Relaxed surfaces of LiGeGaO4 (P4122)

Miller indices refer to the conventional cell with roughly a = 5.8 Å, c = 8.2 Å. A slab's termination, or an adsorbate's site, needn't be the most stable one. Unless it was free, the lattice is the bulk crystal's, which may come from another functional.

A (110) slab (12 Ga, 12 Ge, 12 Li and 48 O atoms), relaxed in r2SCAN+rVV10:
84
Lattice="8.0155 0 0 0 8.1238 0 0 0 26.2458" pbc="T T F"
O 0.104 0.788 7.771
O 5.861 7.348 7.783
O 1.977 2.831 7.913
Li 0.034 3.225 7.857
Li 5.879 4.867 7.853
O 3.959 5.275 7.915
O 3.889 0.77 7.971
O 2.065 7.336 8.001
O 6.031 2.932 8.114
O 7.883 5.203 8.112
Ge 1.93 1.061 8.239
Ga 5.876 1.068 8.173
Ge 3.946 7.038 8.244
Ga 7.883 7.09 8.186
Ga 2.962 4.052 8.923
O 1.951 1.036 10.02
O 5.933 1.222 10.032
Ge 5.943 3.028 10.003
O 7.867 3.193 10.045
Ge 8.001 5.098 9.988
O 7.99 6.905 10.037
O 3.984 7.088 10.021
O 6.073 4.927 10.053
O 4.057 3.111 10.163
O 1.867 5.011 10.153
Li 1.958 7.197 10.226
Li 3.943 0.919 10.252
Ga 0.933 2.08 11.114
Ga 4.994 6.04 11.117
Li 5.988 0.887 11.912
Li 7.947 7.233 11.914
O 5.835 3.076 11.96
O 0.09 5.047 11.952
O 3.918 1.164 12.112
O 2.075 3.196 12.124
O 3.848 4.927 12.126
O 2.008 6.959 12.101
O 8.002 1.012 12.235
Ge 3.952 2.983 12.189
Ge 1.97 5.14 12.184
O 5.934 7.11 12.24
Ga 6.97 4.066 13.104
Ga 2.962 8.12 13.141
O 3.995 3.05 14.011
O 1.926 5.075 14.006
O 6.083 0.866 14.122
Ge 7.96 1.079 14.057
O 7.926 2.898 14.134
O 6.016 5.227 14.144
Ge 5.978 7.046 14.062
O 7.855 7.258 14.119
O 1.827 0.986 14.286
Li 1.981 3.175 14.334
Li 3.94 4.953 14.332
O 4.098 7.139 14.294
Ga 4.941 1.982 15.132
Ga 0.986 6.146 15.129
Li 7.951 3.142 15.993
Li 5.966 4.989 16.02
O 0.049 0.951 16.083
O 5.875 7.175 16.092
O 3.86 0.869 16.2
Ge 1.936 1.034 16.243
O 1.925 2.84 16.214
O 5.958 3.026 16.226
O 7.992 5.098 16.225
O 3.982 5.281 16.209
O 2.065 7.259 16.193
Ge 3.993 7.087 16.258
Ga 6.969 0.01 17.323
Ge 5.938 3.001 18.007
Ge 7.953 5.148 18.002
O 2.023 1.13 18.132
Ga 1.868 2.994 18.072
Ga 3.875 5.095 18.06
O 3.875 6.983 18.134
O 6.073 4.85 18.244
O 5.985 1.231 18.333
O 7.896 3.291 18.275
O 7.967 6.911 18.331
Li 4.042 0.837 18.389
Li 1.871 7.319 18.393
O 4.112 3.274 18.474
O 1.854 4.838 18.463

A (110) slab (20 Ga, 20 Ge, 20 Li and 80 O atoms), relaxed in r2SCAN+rVV10 with the first 56 atoms held:
140
Lattice="8.0155 0 0 0 8.1238 0 0 0 34.3696" pbc="T T F"
Ga 3.006 0 13.159
O 4.059 3.05 14.008
O 1.953 5.073 14.008
O 6.13 0.866 14.134
Ge 0 1.098 14.056
O 7.965 2.916 14.142
O 6.062 5.208 14.142
Ge 6.012 7.026 14.056
O 7.897 7.257 14.134
Li 2.004 3.155 14.247
Li 4.008 4.969 14.247
O 1.885 1.02 14.287
O 4.127 7.104 14.287
Ga 5.01 1.995 15.154
Ga 1.002 6.129 15.154
O 0.119 1.02 16.02
O 5.893 7.104 16.02
Li 0 3.155 16.061
Li 6.012 4.969 16.061
O 3.889 0.866 16.174
O 2.055 2.916 16.165
O 3.957 5.208 16.165
O 2.123 7.257 16.174
Ge 2.004 1.098 16.252
O 5.961 3.05 16.3
O 0.051 5.073 16.3
Ge 4.008 7.026 16.252
Ga 7.014 0 17.149
Ga 3.006 4.062 17.221
O 1.953 1.011 18.07
Ge 6.012 2.964 18.117
Ge 0 5.16 18.117
O 4.059 7.112 18.07
O 6.062 1.146 18.204
O 7.897 3.195 18.195
O 6.13 4.928 18.195
O 7.965 6.978 18.204
Li 4.008 0.907 18.309
O 4.127 3.042 18.349
O 1.885 5.082 18.349
Li 2.004 7.217 18.309
Ga 1.002 2.067 19.216
Ga 5.01 6.057 19.216
Li 6.012 0.907 20.123
O 5.893 3.042 20.082
O 0.119 5.082 20.082
Li 0 7.217 20.123
O 3.957 1.146 20.227
O 2.123 3.195 20.236
O 3.889 4.928 20.236
O 2.055 6.978 20.227
Ge 4.008 2.964 20.314
Ge 2.004 5.16 20.314
O 0.051 1.011 20.362
O 5.961 7.112 20.362
Ga 7.014 4.062 21.211
O 0.15 0.79 7.769
O 5.906 7.346 7.78
O 2.023 2.831 7.912
Li 0.081 3.226 7.857
Li 5.924 4.867 7.852
O 4.004 5.274 7.913
O 3.934 0.77 7.968
O 2.111 7.336 7.995
O 6.076 2.931 8.112
O 7.928 5.204 8.112
Ge 1.976 1.061 8.235
Ga 5.92 1.067 8.171
Ge 3.99 7.037 8.24
Ga 7.929 7.092 8.184
Ga 3.006 4.053 8.923
O 1.997 1.035 10.016
O 5.978 1.22 10.03
Ge 5.989 3.027 10
O 7.914 3.194 10.042
O 6.117 4.927 10.05
Ge 0.031 5.101 9.987
O 0.02 6.908 10.035
O 4.028 7.087 10.017
O 4.102 3.111 10.162
O 1.913 5.013 10.154
Li 2.006 7.199 10.229
Li 3.988 0.914 10.254
Ga 0.981 2.081 11.108
Ga 5.036 6.039 11.112
Li 6.033 0.887 11.916
O 0.134 5.05 11.946
Li 7.994 7.234 11.919
O 5.883 3.073 11.951
O 3.962 1.159 12.113
O 2.121 3.196 12.125
O 3.89 4.928 12.127
O 2.052 6.966 12.106
O 0.035 1.018 12.236
Ge 4.002 2.977 12.188
Ge 2.01 5.148 12.187
O 5.978 7.107 12.238
Ga 7.016 4.064 13.096
Ga 3.008 8.122 21.274
O 4.043 3.044 22.134
O 1.97 5.079 22.132
O 6.129 0.866 22.244
Ge 8.01 1.085 22.181
Ge 6.018 7.038 22.182
O 7.898 7.257 22.242
O 7.97 2.903 22.256
O 6.06 5.219 22.264
O 1.875 0.989 22.419
O 4.142 7.136 22.424
Li 2.025 3.175 22.453
Li 3.987 4.952 22.45
Ga 4.989 1.981 23.262
Ga 1.028 6.147 23.258
Li 7.995 3.148 24.116
Li 6.013 4.987 24.141
O 0.094 0.951 24.207
O 5.921 7.173 24.216
O 3.906 0.868 24.327
O 1.97 2.842 24.34
O 4.028 5.278 24.334
O 2.109 7.259 24.32
Ge 1.982 1.035 24.369
O 6.005 3.027 24.353
O 0.02 5.099 24.352
Ge 4.039 7.085 24.383
Ga 7.014 0.009 25.447
Ge 5.984 3.001 26.135
Ge 7.998 5.149 26.129
Ga 1.912 2.995 26.198
Ga 3.921 5.094 26.186
O 2.068 1.131 26.257
O 3.92 6.982 26.258
O 7.942 3.291 26.402
O 6.118 4.85 26.374
Li 4.089 0.836 26.513
O 6.03 1.231 26.457
O 8.012 6.912 26.456
Li 1.916 7.319 26.518
O 4.158 3.272 26.601
O 1.898 4.839 26.589
